Relaxed structures from a DFT study of an adlayer of NH on Ni-terminated δ-Ni2Si(100) (axes b < a < c)

They can include metastable forms and reference structures, such as a clean host or a free molecule. Learned potentials proposed many of the starting structures, and made any amorphous part.

A slab (H16N16Ni48Si24), relaxed in rev-vdW-DF2 with the first 32 atoms held:
104
Lattice="10.2355 0 0 -0.551 10.2207 0 0 0 22.5" pbc="T T F"
Ni 0.311 1.679 6
Ni 7.85 4.234 6
Ni 5.154 6.789 6
Ni 2.457 9.344 6
Ni 4.737 0.949 6.646
Ni 2.041 3.504 6.646
Ni 9.58 6.059 6.646
Ni 6.883 8.614 6.646
Si 9.008 0.055 6.872
Si 6.311 2.61 6.872
Si 3.615 5.165 6.872
Si 0.918 7.72 6.872
Si 2.542 1.332 7.232
Si -0.155 3.887 7.232
Si 7.384 6.443 7.232
Si 4.687 8.998 7.232
Ni 8.507 2.226 7.459
Ni 5.81 4.782 7.459
Ni 3.114 7.337 7.459
Ni 0.417 9.892 7.459
Ni 6.777 0.401 8.104
Ni 4.081 2.956 8.104
Ni 1.384 5.511 8.104
Ni 8.923 8.067 8.104
Ni 0.762 2.154 8.508
Ni 8.3 4.709 8.508
Ni 5.604 7.264 8.508
Ni 2.907 9.819 8.508
Ni 9.268 0.329 9.154
Ni 6.571 2.884 9.154
Ni 3.874 5.439 9.154
Ni 1.178 7.994 9.154
Si 7.122 8.869 9.222
Si 2.252 3.768 9.27
Si 4.979 1.213 9.482
Si 9.848 6.274 9.506
Si 6.057 5.066 9.734
Si 0.69 10.126 9.748
Si 8.817 2.508 9.766
Si 3.358 7.589 9.777
Ni 7.614 6.721 9.895
Ni 2.792 1.628 9.985
Ni 4.972 9.265 9.976
Ni 0.111 4.085 10.334
Ni 7.255 0.909 10.538
Ni 1.776 5.956 10.528
Ni 9.313 8.443 10.511
Ni 4.524 3.405 10.591
Ni 7.992 4.357 10.895
Ni 2.561 9.422 10.854
Ni 0.455 1.579 11.084
Ni 5.12 6.825 11.098
Ni 6.923 8.714 11.448
Ni 2.221 3.705 11.479
Si 9.047 0.053 11.821
Ni 4.621 0.943 11.82
Ni 9.646 6.197 11.765
Si 6.23 2.535 11.902
Ni 5.976 4.756 12.051
Ni 8.526 2.288 12.226
Si 3.757 5.128 12.205
Ni 2.862 7.341 12.156
Ni 0.477 9.521 12.152
N 7.738 5.461 12.516
N 3.372 9.271 12.558
Si 0.219 4.142 12.79
N 1.269 1.019 12.853
Si 2.561 2.126 12.934
Si 5.064 8.982 12.926
Ni 6.811 0.608 12.986
Si 7.15 7 13.059
N 5.393 7.242 13.095
Ni 8.786 8.419 13.104
H 8.094 4.869 13.301
Si 0.966 7.358 13.343
N 8.622 0.759 13.398
H 2.818 9.56 13.373
N 6.092 3.374 13.48
N 1.702 3.533 13.541
H 0.617 1.169 13.629
N 4.033 1.631 13.639
N 9.12 3.437 13.612
N 0.277 5.763 13.717
H 4.816 6.784 13.809
N 0.202 8.765 13.911
H 6.994 3.491 13.969
N 3.956 4.84 14.05
Ni 2.177 5.239 14.135
N 2.482 7.096 14.153
H 4.202 0.831 14.273
H 9.06 0.818 14.323
H 9.762 5.843 14.43
N 5.363 9.83 14.391
H 9.385 2.954 14.478
N 7.971 7.292 14.521
Ni 4.663 3.138 14.625
H 4.513 5.491 14.621
H 2.97 7.718 14.803
H 0.383 9.284 14.773
H 6.019 9.452 15.082
H 7.568 7.853 15.276
N 3.793 2.985 16.209
H 2.995 3.603 16.39
H 3.515 2.051 16.536
